Relaxed structures from a DFT study of these cases:
- an O vacancy with 2 N in place of 2 O beside it near the interface of amorphous Al2O3 on amorphous InGaZnO4
- an O vacancy near the interface of amorphous Al2O3 on amorphous InGaZnO4

They can include metastable forms and reference structures, such as a clean host or a free molecule. Learned potentials proposed many of the starting structures, and made any amorphous part.

A periodic cell (Al52Ga20In20N2O155Zn20, charge -2), relaxed in r2SCAN:
269
Lattice="11 0 0 0 11 0 0 0 25.6374" pbc="T T T"
In 2.315 3.509 0.105
O 9.716 4.998 0.104
O 0.408 10.035 0.15
N 5.411 6.809 0.209
O 7.533 9.332 0.311
Zn 6.972 0.181 0.697
Zn 3.593 0.567 0.657
In 3.662 7.72 0.965
O 5.699 3.262 1.071
Ga 6.048 5.254 1.054
In 0.181 6.156 1.128
O 1.505 7.805 1.06
In 9.46 9.133 1.066
O 3.387 9.845 1.51
O 0.232 1.132 1.637
O 3.087 2.237 1.583
O 8.781 2.948 1.579
Zn 10.689 3.059 1.612
Zn 1.498 9.741 1.802
O 0.909 4.448 2.163
O 5.765 0.309 2.266
O 8.783 10.669 2.382
Ga 5.731 2.132 2.498
O 9.726 7.464 2.489
N 6.699 5.375 2.85
O 4.338 7.67 2.983
Ga 10.344 0.407 3.06
Zn 8.083 3.641 3.22
Ga 2.81 2.073 3.388
Zn 8.528 6.162 3.361
O 0.384 9.77 3.398
In 4.309 9.891 3.453
O 1.163 6.762 3.563
O 7.099 2.103 3.761
O 4.561 2.702 3.841
Ga 1.4 4.908 3.905
Ga 10.854 8.001 3.928
O 2.85 0.347 3.954
Zn 5.145 4.705 3.995
In 7.419 10.956 4.125
O 9.417 4.542 4.322
Zn 2.967 7.124 4.261
In 6.052 7.288 4.292
O 6.106 9.352 4.303
O 1.664 3.052 4.368
O 10.258 1.412 4.548
O 3.286 5.192 4.451
Zn 1.605 10.238 4.981
O 2.992 8.874 5.06
O 7.929 6.868 5.16
Zn 10.915 3.115 5.439
Ga 5.644 2.38 5.469
O 8.778 10.082 5.489
O 6.199 4.154 5.598
O 10.684 8.112 5.718
O 0.874 4.991 5.794
O 6.457 0.811 5.854
In 8.373 4.88 6.11
O 5.025 6.843 6.105
In 2.736 4.01 6.295
In 9.806 0.616 6.458
O 4.054 2.28 6.536
In 8.71 8.271 6.639
Zn 0.315 6.55 6.746
O 0.867 10.752 6.715
O 9.572 2.795 6.931
In 3.847 8.315 6.932
Zn 2.603 0.958 7.114
O 1.362 2.56 7.103
O 4.101 10.415 7.319
Zn 5.612 5.406 7.366
O 9.471 6.299 7.453
O 1.751 7.706 7.606
In 6.308 10.835 7.652
O 7.039 8.851 7.837
O 7.366 4.495 7.901
Ga 0.811 9.31 7.891
O 3.947 4.494 7.951
O 8.404 0.469 8.07
In 8.029 2.576 8.497
Ga 4.35 2.721 8.487
O 6.015 1.871 8.581
O 10.091 9.039 8.585
In 0.21 3.092 8.747
O 3.233 1.22 9.109
Zn 8.557 5.526 9.073
O 4.149 8.357 9.061
Ga 3.811 10.258 9.215
O 5.849 6.147 9.266
O 1.902 9.792 9.373
O 10.85 1.158 9.527
O 9.413 3.797 9.641
Zn 2.259 7.619 9.586
In 6.268 8.165 9.663
O 5.589 10.441 9.889
In 9.277 10.888 9.912
O 1.708 3.866 9.973
Zn 1.536 0.547 10.116
Ga 9.986 7.887 10.111
O 4.549 3.396 10.338
O 8.311 7.063 10.253
Ga 4.691 5.264 10.352
O 0.5 6.922 10.373
Zn 6.032 1.343 10.531
O 7.999 1.486 10.567
O 3.193 6.391 10.771
Ga 2.886 2.947 11.141
O 9.797 9.366 11.278
In 1.263 5.312 11.549
In 9.19 2.801 11.648
O 2.158 1.363 11.715
O 3.369 9.322 11.856
O 5.44 5.896 12.027
Zn 7.527 6.227 11.954
Ga 4.215 7.488 11.981
O 5.884 8.458 11.951
O 10.956 3.67 12.131
O 5.187 1.235 12.251
Zn 5.031 10.32 12.263
O 8.131 4.477 12.39
O 2.868 4.183 12.487
O 10.141 1.12 12.818
Ga 0.972 1.255 13.104
Ga 9.805 8.878 13.054
O 8.302 7.703 13.197
Ga 2.287 9.096 13.343
Zn 4.341 4.87 13.428
O 0.56 8.223 13.42
O 3.271 7.291 13.522
O 0.643 5.534 13.642
Ga 5.912 2.019 13.703
Ga 6.688 8.408 13.735
O 7.768 2.151 13.822
Al 0.011 3.939 13.869
O 5.869 3.826 14.035
Al 7.77 4.011 14.05
O 6.27 10.168 14.024
O 1.509 10.722 13.964
O 1.039 2.598 14.345
O 9.499 9.88 14.546
Al 0.679 6.914 14.633
In 9.296 1.01 14.789
O 9.501 3.821 14.82
O 7.479 5.519 15.03
O 3.094 9.177 15.118
O 5.752 7.558 15.196
Al 3.657 7.457 15.331
O 5.315 1.405 15.389
O 4.143 5.646 15.372
O 10.218 7.157 15.574
Al 6.193 10.881 15.633
Al 1.933 10.375 15.711
Al 5.847 5.6 15.82
O 1.986 6.714 15.75
O 3.074 3.364 15.893
Al 8.661 6.415 16.037
Al 9.832 8.901 15.984
Al 1.397 2.492 16.116
O 7.836 0.208 16.215
Al 2.5 5.025 16.159
O 2.217 0.959 16.324
O 8.207 8.174 16.334
O 10.547 1.833 16.406
O 0.715 4.225 16.429
O 0.433 9.591 16.414
Al 4.584 2.682 16.451
Al 9.853 3.521 16.662
O 5.526 9.705 16.74
O 5.749 4.019 16.803
Al 6.51 8.171 16.878
O 8.091 2.701 17.148
O 8.921 5.065 17.179
O 6.661 6.332 17.348
O 3.996 7.628 17.291
Al 7.314 4.196 17.604
O 2.688 10.088 17.659
Al 7.895 1.068 17.761
Al 4.197 9.293 17.82
O 4.25 1.816 17.938
O 2.617 5.203 17.93
O 1.524 2.494 18.137
Al 0.973 9.492 18.136
Al 2.586 0.969 18.178
Al 2.848 6.859 18.427
O 10.254 3.417 18.534
Al 1.123 4.284 18.488
O 6.481 0.471 18.641
O 1.416 7.855 18.602
O 6.796 8.475 18.644
O 9.327 0.747 18.742
Al 10.881 1.746 18.729
O 10.218 9.008 18.653
O 0.066 5.679 18.836
O 0.853 0.149 18.857
Al 7.212 6.794 19.081
Al 9.44 4.956 19.235
O 7.527 4.508 19.321
O 8.922 6.738 19.35
Al 10.696 7.344 19.287
Al 5.051 1.35 19.463
O 4.575 9.374 19.54
Al 9.479 10.25 19.669
Al 6.358 9.855 19.77
O 3.294 0.747 19.93
O 3.572 6.699 20.039
O 1.787 4.254 20.317
O 6.033 6.241 20.255
O 5.899 2.681 20.387
O 0.414 1.869 20.526
O 7.981 10.121 20.491
Al 0.987 0.154 20.742
Al 6.156 4.485 20.663
O 1.976 9.648 20.784
O 5.561 0.22 20.894
O 9.769 4.652 21
Al 2.943 5.395 21.02
O 0.103 7.356 21.008
Al 3.722 10.216 20.965
Al 4.999 7.429 21.107
O 10.417 10.375 21.11
O 6.289 8.656 21.409
Al 1.261 3.023 21.492
O 4.378 4.468 21.535
Al 6.524 1.525 21.699
Al 1.638 8.117 21.747
Al 0.144 5.697 21.854
O 8.202 2.091 21.976
O 3.681 8.445 21.951
Al 8.724 3.833 22.142
O 1.944 6.312 22.143
Al 7.629 9.538 22.115
O 7.159 4.71 22.199
O 2.696 2.402 22.407
O 1.046 0.349 22.566
O 0.574 4.051 22.703
Al 4.163 3.27 22.799
O 3.875 10.899 22.798
O 5.162 6.622 22.894
Al 10.609 10.188 22.872
O 7.055 0.036 23.02
O 9.075 9.008 22.993
O 5.616 2.288 23.055
O 0.737 8.793 23.234
Al 2.496 0.855 23.279
O 10.121 5.975 23.284
Al 6.565 5.737 23.562
Al 4.193 7.964 23.573
Al 8.587 1.521 23.675
Al 5.383 10.815 23.732
O 9.228 3.351 23.81
Al 9.36 7.432 23.823
O 9.959 0.473 24.115
O 7.625 7.073 24.143
O 5.443 9.097 24.22
Al 10.832 4.407 24.33
O 4.088 3.505 24.557
O 2.854 8.164 24.639
Al 5.73 2.631 24.949
O 6.768 4.502 24.906
O 2.15 0.926 24.974
Al 1.086 8.467 24.969
O 7.511 1.873 25.08
O 1.303 5.223 25.146
O 5.21 0.805 25.197
Al 6.559 8.089 25.196
O 0.329 2.754 25.272
O 10.307 7.771 25.291
Al 0.364 0.894 25.431
Ga 8.402 3.675 25.572

A periodic cell (Al52Ga20In20N2O155Zn20, charge +4), relaxed in r2SCAN:
269
Lattice="11 0 0 0 11 0 0 0 25.6374" pbc="T T T"
In 2.245 3.291 0.022
Ga 8.322 3.803 0.005
O 9.745 5.043 0.039
O 0.887 10.175 0.05
Ga 5.068 4.721 0.34
In 3.102 6.499 0.268
O 7.075 8.712 0.599
Zn 3.416 0.581 0.701
Zn 5.692 10.094 0.847
O 1.476 7.694 0.922
O 5.722 3.056 1.021
In 0.036 6.166 1.189
In 9.025 8.872 1.278
O 0.067 1.149 1.525
Zn 10.62 3.067 1.526
O 3.694 9.855 1.507
O 3.032 2.249 1.626
O 8.686 3.17 1.687
Zn 1.812 9.544 1.684
O 0.642 4.501 2.31
N 7.426 5.75 2.322
O 5.863 0.172 2.416
Ga 6.012 1.988 2.489
O 9.886 7.406 2.592
N 6.444 5.425 2.688
O 8.93 10.34 2.695
Ga 10.488 0.295 3.012
O 4.96 7.724 3.23
O 0.707 9.809 3.329
O 1.462 6.777 3.442
Ga 3.007 2.087 3.451
Zn 8.87 2.934 3.587
In 4.488 9.888 3.564
O 7.264 1.954 3.821
O 4.786 2.666 3.787
Ga 0.248 8.081 3.817
Ga 1.447 4.902 3.929
O 3.049 0.373 4.038
Zn 3.295 7.113 3.983
Zn 9.355 6.314 4.155
Zn 5.079 4.641 4.284
O 10.108 1.451 4.388
O 1.769 3.023 4.368
O 3.325 5.182 4.414
In 7.739 10.969 4.455
O 9.511 4.443 4.571
O 6.136 9.707 4.886
In 6.147 7.669 4.95
O 3.067 8.787 5.008
Zn 1.816 10.285 5.011
O 7.892 6.753 5.347
O 10.489 7.601 5.378
Ga 5.803 2.317 5.504
Zn 0.075 2.911 5.535
O 6.388 4.104 5.51
O 0.967 4.944 5.798
O 9.068 10.055 5.812
O 6.917 1.054 6.178
In 2.783 3.946 6.305
In 8.365 4.702 6.282
O 4.934 6.709 6.307
O 4.165 2.246 6.468
O 0.97 10.648 6.699
Zn 0.347 6.448 6.796
In 8.845 8.181 6.826
In 9.934 0.529 6.996
O 9.622 2.684 7.035
In 3.735 8.253 6.972
Zn 2.753 0.902 7.091
O 1.41 2.479 7.092
O 4.134 10.34 7.323
O 9.519 6.149 7.515
Zn 5.601 5.413 7.618
O 1.722 7.655 7.574
O 6.986 8.692 7.744
In 6.371 10.748 7.695
O 3.948 4.412 7.952
O 7.31 4.41 8.021
Ga 0.885 9.282 7.963
O 8.388 0.327 8.448
Ga 4.37 2.687 8.549
O 10.166 8.861 8.458
In 7.973 2.479 8.613
O 5.975 1.797 8.666
In 0.223 3.087 8.749
O 10.88 0.988 9.139
O 3.275 1.16 9.064
O 4.12 8.274 9.069
Zn 8.549 5.47 9.182
Ga 3.846 10.176 9.249
O 5.87 6.106 9.44
O 1.933 9.75 9.414
Zn 2.253 7.545 9.64
O 9.442 3.759 9.668
In 6.265 8.15 9.68
O 5.658 10.332 9.822
Zn 1.561 0.583 9.975
O 1.65 3.876 10.001
Ga 9.985 7.894 10.094
O 8.301 7.088 10.228
In 9.355 0.182 10.406
O 4.503 3.393 10.386
O 0.481 6.899 10.36
Ga 4.69 5.239 10.523
Zn 5.982 1.253 10.576
O 7.888 1.691 10.682
O 3.174 6.349 10.842
Ga 2.844 2.981 11.178
O 9.759 9.34 11.245
O 2.115 1.367 11.595
In 1.192 5.309 11.62
In 9.127 2.994 11.739
O 3.396 9.335 11.803
Zn 7.482 6.364 12.003
Ga 4.207 7.486 12.027
O 5.895 8.44 11.989
O 5.395 5.902 12.16
O 10.099 0.988 12.294
O 5.157 1.194 12.277
O 10.962 3.636 12.296
O 8.095 4.637 12.44
Zn 4.979 10.299 12.426
O 2.793 4.147 12.57
Ga 0.848 1.24 12.894
Ga 9.793 8.942 13.054
O 8.303 7.779 13.244
Ga 2.253 9.121 13.266
O 0.521 8.273 13.373
Zn 4.307 4.793 13.487
O 3.178 7.372 13.514
O 0.57 5.598 13.639
Ga 5.971 1.987 13.68
O 7.848 2.18 13.725
Ga 6.685 8.448 13.791
O 1.46 10.752 13.808
O 5.876 3.783 14.03
Al 0.012 3.99 14.085
Al 7.711 4.091 14.075
O 6.247 10.201 14.076
O 0.608 2.289 14.365
O 9.501 10.032 14.505
Al 0.634 6.995 14.614
In 9.347 1.138 14.815
O 9.38 3.848 14.865
O 7.414 5.6 15.057
O 3.049 9.264 15.094
O 5.697 7.621 15.226
O 4.08 5.697 15.316
Al 3.581 7.526 15.306
O 5.336 1.458 15.382
Al 1.845 10.463 15.548
O 10.182 7.288 15.554
O 3.008 3.37 15.729
Al 6.196 10.946 15.676
Al 5.771 5.718 15.828
O 1.929 6.779 15.751
O 0.638 4.239 15.984
Al 2.415 5.037 16.028
Al 8.641 6.519 15.995
Al 9.783 9.027 15.968
Al 1.331 2.495 16.062
O 7.849 0.323 16.22
O 2.166 0.98 16.284
O 8.149 8.278 16.299
Al 4.554 2.775 16.362
O 0.402 9.713 16.356
O 10.47 1.902 16.581
Al 9.773 3.623 16.678
O 5.683 4.129 16.785
O 5.519 9.783 16.808
Al 6.476 8.225 16.887
O 8.047 2.88 17.182
O 8.93 5.213 17.196
O 3.932 7.678 17.235
O 6.627 6.394 17.381
Al 7.25 4.391 17.584
Al 7.901 1.235 17.729
O 2.494 5.201 17.8
Al 4.127 9.323 17.776
O 2.684 10.193 17.755
O 4.2 1.954 17.88
O 1.502 2.605 18.041
Al 2.563 1.058 18.114
Al 0.941 9.616 18.069
Al 2.696 6.878 18.258
O 10.292 3.566 18.522
O 1.357 7.97 18.54
O 6.447 0.66 18.58
Al 10.835 1.833 18.617
Al 1.171 4.316 18.65
O 10.179 9.128 18.596
O 6.743 8.532 18.666
O 0.807 0.255 18.832
O 9.254 0.883 18.798
O 0.147 5.766 18.948
Al 7.226 6.847 19.099
Al 9.471 5.091 19.207
O 7.48 4.682 19.331
O 8.943 6.851 19.325
Al 10.693 7.471 19.267
Al 4.999 1.552 19.409
Al 6.367 10.092 19.544
O 4.585 9.354 19.573
Al 9.444 10.346 19.636
O 3.523 6.746 19.837
O 3.287 0.893 19.883
O 1.968 4.264 20.316
O 5.987 6.408 20.293
O 7.909 10.102 20.41
O 0.445 1.997 20.487
O 5.813 2.819 20.461
Al 4.889 7.793 20.632
Al 0.941 0.265 20.701
Al 6.13 4.645 20.662
O 5.532 0.299 20.793
O 2.002 9.775 20.821
Al 3.706 10.425 20.875
O 9.763 4.805 21.006
Al 2.999 5.536 20.988
O 0.062 7.506 21.003
O 10.375 10.496 21.081
Al 1.326 3.096 21.487
Al 6.545 1.55 21.658
O 4.449 4.735 21.723
Al 1.619 8.197 21.707
O 6.172 8.607 21.709
Al 0.159 5.814 21.819
O 8.205 2.159 21.936
O 3.645 8.286 21.883
Al 8.723 3.884 22.039
Al 7.577 9.579 22.043
O 1.916 6.386 22.058
O 7.143 4.752 22.196
O 2.776 2.5 22.42
O 1.022 0.454 22.559
O 0.631 4.14 22.679
O 3.823 10.877 22.727
Al 4.255 3.345 22.781
Al 10.568 10.298 22.833
O 7.024 0.089 22.911
O 9.041 9.163 22.959
O 5.533 2.132 23.076
Al 2.505 0.93 23.21
O 0.639 8.836 23.223
O 10.361 6.149 23.373
Al 4.229 8.153 23.492
Al 6.773 5.756 23.578
Al 5.373 10.958 23.595
Al 8.701 1.713 23.652
O 9.246 3.534 23.711
Al 9.555 7.638 23.747
O 5.362 6.811 24.026
O 7.847 7.104 23.976
O 9.974 0.548 24.12
Al 10.802 4.477 24.247
O 5.397 9.292 24.273
O 2.84 8.047 24.528
O 4.251 3.582 24.608
Al 6.575 8.055 24.71
O 2.22 1.226 24.907
O 7.569 2.131 24.942
Al 1.085 8.589 24.937
Al 5.808 2.319 24.962
O 6.748 4.786 25.07
O 5.145 0.685 25.219
O 0.238 2.812 25.225
O 1.499 5.197 25.27
Al 0.354 0.901 25.373
O 10.19 8.059 25.378

A periodic cell (Al52Ga20In20N2O155Zn20, charge +2), relaxed in r2SCAN:
269
Lattice="11 0 0 0 11 0 0 0 25.6374" pbc="T T T"
O 0.898 10.165 0.046
In 2.252 3.338 0.066
O 9.692 5.026 0.089
In 3.073 6.465 0.345
Ga 8.171 3.969 0.385
Ga 5.137 4.743 0.631
O 7.008 8.697 0.613
Zn 3.404 0.61 0.701
O 1.416 7.69 0.949
Zn 5.639 10.072 0.936
O 5.718 2.923 1.049
In 0.045 6.123 1.229
In 8.977 8.837 1.272
O 3.641 9.906 1.54
O 0.086 1.073 1.585
Zn 10.68 2.999 1.566
O 2.992 2.237 1.672
Zn 1.75 9.517 1.722
O 8.79 3.014 1.815
N 7.374 5.282 2.112
O 0.743 4.438 2.272
N 6.168 5.219 2.336
Ga 5.969 1.933 2.536
O 5.869 0.09 2.56
O 9.741 7.313 2.593
O 8.846 10.326 2.657
Ga 10.435 0.208 3.044
O 4.766 7.713 3.123
O 0.576 9.674 3.328
Ga 2.957 2.046 3.494
Zn 8.703 5.833 3.479
O 1.288 6.726 3.494
In 4.355 9.839 3.631
Zn 8.918 2.783 3.714
O 7.237 1.94 3.846
O 4.742 2.636 3.809
Ga 1.426 4.87 3.947
Ga 10.982 7.947 3.909
Zn 5.156 4.71 4.019
Zn 3.148 7.085 3.984
O 2.932 0.338 4.117
In 7.494 10.863 4.345
O 1.742 3.016 4.409
O 3.332 5.16 4.428
O 10.172 1.34 4.487
O 9.557 4.403 4.523
In 6.107 7.467 4.702
O 6.016 9.515 4.904
O 2.99 8.741 5.036
Zn 1.649 10.156 5.003
O 7.981 6.772 5.105
Ga 5.794 2.385 5.498
O 6.351 4.173 5.473
Zn 0.13 2.979 5.617
O 10.721 8.005 5.67
O 8.878 10.042 5.69
O 0.982 4.968 5.841
O 6.813 1.004 6.111
In 8.38 4.821 6.178
In 2.851 4.022 6.311
O 5.01 6.743 6.296
O 4.178 2.294 6.505
In 9.851 0.55 6.711
O 0.913 10.71 6.704
Zn 0.373 6.511 6.771
In 8.841 8.207 6.75
O 9.671 2.686 7.004
In 3.809 8.275 6.951
Zn 2.75 0.924 7.061
O 1.485 2.539 7.137
O 4.148 10.367 7.297
O 9.498 6.208 7.451
Zn 5.655 5.403 7.554
O 1.787 7.673 7.618
In 6.422 10.763 7.7
O 7.065 8.732 7.803
O 7.374 4.426 7.939
Ga 0.87 9.291 7.915
O 3.994 4.454 7.996
O 8.476 0.383 8.357
Ga 4.399 2.697 8.535
O 10.165 8.884 8.472
In 8.043 2.51 8.563
O 6.034 1.844 8.654
In 0.268 3.079 8.771
O 3.317 1.169 9.068
Zn 8.563 5.503 9.122
O 4.186 8.309 9.066
Ga 3.88 10.207 9.206
O 10.949 1.063 9.303
O 5.924 6.103 9.404
O 1.961 9.761 9.37
O 9.469 3.8 9.644
Zn 2.273 7.588 9.615
In 6.299 8.155 9.674
O 5.687 10.377 9.823
Zn 1.633 0.562 10.019
O 1.685 3.907 10.018
Ga 10.001 7.918 10.081
O 8.332 7.084 10.236
In 9.401 0.188 10.368
O 4.532 3.402 10.392
O 0.498 6.934 10.382
Ga 4.703 5.258 10.457
Zn 6.019 1.301 10.557
O 7.944 1.686 10.652
O 3.198 6.38 10.809
Ga 2.871 3.004 11.187
O 9.765 9.361 11.253
O 2.163 1.386 11.638
In 1.213 5.337 11.609
In 9.155 3.007 11.709
O 3.4 9.352 11.811
Zn 7.5 6.355 11.978
Ga 4.219 7.505 12.001
O 5.906 8.463 11.976
O 5.414 5.921 12.115
O 5.188 1.213 12.26
O 10.969 3.671 12.28
O 10.093 1.006 12.409
O 8.099 4.626 12.43
Zn 5.008 10.318 12.373
O 2.813 4.187 12.569
Ga 0.877 1.252 12.917
Ga 9.801 8.942 13.053
O 8.31 7.776 13.236
Ga 2.273 9.134 13.279
O 0.536 8.286 13.387
Zn 4.335 4.84 13.46
O 3.212 7.377 13.508
O 0.592 5.617 13.639
Ga 5.961 2.011 13.68
O 7.83 2.194 13.735
Ga 6.692 8.454 13.777
O 1.473 10.759 13.837
O 5.879 3.809 14.033
Al 0.04 4.006 14.071
Al 7.728 4.09 14.068
O 6.264 10.21 14.06
O 0.734 2.366 14.342
O 9.5 10.011 14.516
Al 0.647 7.005 14.623
In 9.343 1.123 14.768
O 9.406 3.846 14.848
O 7.436 5.6 15.052
O 3.07 9.268 15.095
O 5.718 7.623 15.22
O 4.102 5.707 15.321
Al 3.611 7.533 15.303
O 5.339 1.462 15.38
O 10.195 7.283 15.567
Al 1.874 10.467 15.578
O 1.952 6.794 15.749
Al 6.208 10.949 15.662
O 3.035 3.387 15.754
Al 5.795 5.713 15.826
O 0.657 4.262 16.001
Al 2.435 5.051 16.031
Al 8.648 6.519 16.009
Al 9.796 9.025 15.98
Al 1.357 2.516 16.053
O 7.856 0.326 16.213
O 2.191 1 16.286
O 8.166 8.276 16.316
Al 4.571 2.775 16.377
O 0.415 9.715 16.361
O 10.496 1.905 16.526
Al 9.787 3.611 16.664
O 5.704 4.126 16.787
O 5.529 9.781 16.783
Al 6.489 8.231 16.897
O 8.058 2.861 17.192
O 8.933 5.197 17.189
O 3.948 7.692 17.238
O 6.64 6.396 17.376
Al 7.266 4.372 17.596
Al 7.895 1.21 17.744
O 2.687 10.197 17.718
O 2.517 5.217 17.802
Al 4.146 9.344 17.771
O 4.228 1.948 17.894
O 1.517 2.615 18.043
Al 2.582 1.068 18.119
Al 0.952 9.624 18.074
Al 2.711 6.894 18.26
O 10.305 3.566 18.509
O 1.37 7.982 18.546
O 6.459 0.612 18.609
Al 10.863 1.845 18.628
Al 1.182 4.335 18.639
O 10.19 9.137 18.599
O 6.742 8.523 18.677
O 0.828 0.262 18.838
O 9.292 0.896 18.771
O 0.147 5.781 18.894
Al 7.224 6.835 19.112
Al 9.486 5.096 19.197
O 7.492 4.688 19.336
O 8.946 6.854 19.315
Al 10.698 7.475 19.265
Al 5.03 1.53 19.427
O 4.555 9.367 19.554
Al 9.482 10.376 19.639
Al 6.372 10.028 19.667
O 3.522 6.752 19.841
O 3.279 0.89 19.884
O 1.962 4.298 20.314
O 5.973 6.389 20.294
O 7.962 10.205 20.426
O 0.467 2.016 20.488
O 5.837 2.813 20.464
Al 4.886 7.8 20.597
Al 0.976 0.284 20.714
Al 6.125 4.629 20.686
O 5.507 0.315 20.815
O 2.018 9.778 20.836
Al 3.722 10.434 20.899
O 9.796 4.806 20.986
Al 3.006 5.55 21.009
O 0.067 7.498 20.997
O 10.416 10.496 21.084
O 6.234 8.717 21.445
Al 1.336 3.126 21.501
Al 6.533 1.552 21.726
Al 1.598 8.222 21.72
O 4.442 4.734 21.756
Al 0.173 5.823 21.855
O 3.705 8.307 21.892
O 8.195 2.152 21.997
Al 8.737 3.881 22.011
Al 7.596 9.63 22.037
O 1.937 6.432 22.07
O 7.162 4.761 22.191
O 2.785 2.52 22.425
O 1.031 0.485 22.56
O 0.696 4.197 22.699
O 3.812 10.904 22.75
Al 10.572 10.33 22.85
O 6.946 0.062 22.92
Al 4.228 3.39 22.888
O 9.034 9.17 22.958
O 5.541 2.2 23.121
Al 2.505 0.964 23.23
O 0.641 8.865 23.225
O 10.346 6.176 23.386
Al 4.158 8.072 23.527
O 9.363 3.574 23.612
Al 6.75 5.692 23.614
Al 5.343 10.908 23.646
Al 8.803 1.87 23.748
Al 9.502 7.638 23.76
O 5.338 6.771 23.997
O 7.802 7.085 23.995
O 9.99 0.572 24.141
O 5.357 9.225 24.223
Al 10.793 4.487 24.282
O 2.782 8.001 24.551
O 4.2 3.59 24.695
Al 6.512 8.006 24.739
O 2.22 1.239 24.923
O 7.638 2.241 25.008
Al 5.859 2.342 24.98
Al 1.054 8.572 24.951
O 6.654 4.705 25.066
O 5.195 0.658 25.254
O 0.245 2.789 25.268
O 1.397 5.21 25.262
Al 0.368 0.89 25.413
O 10.147 8.084 25.369
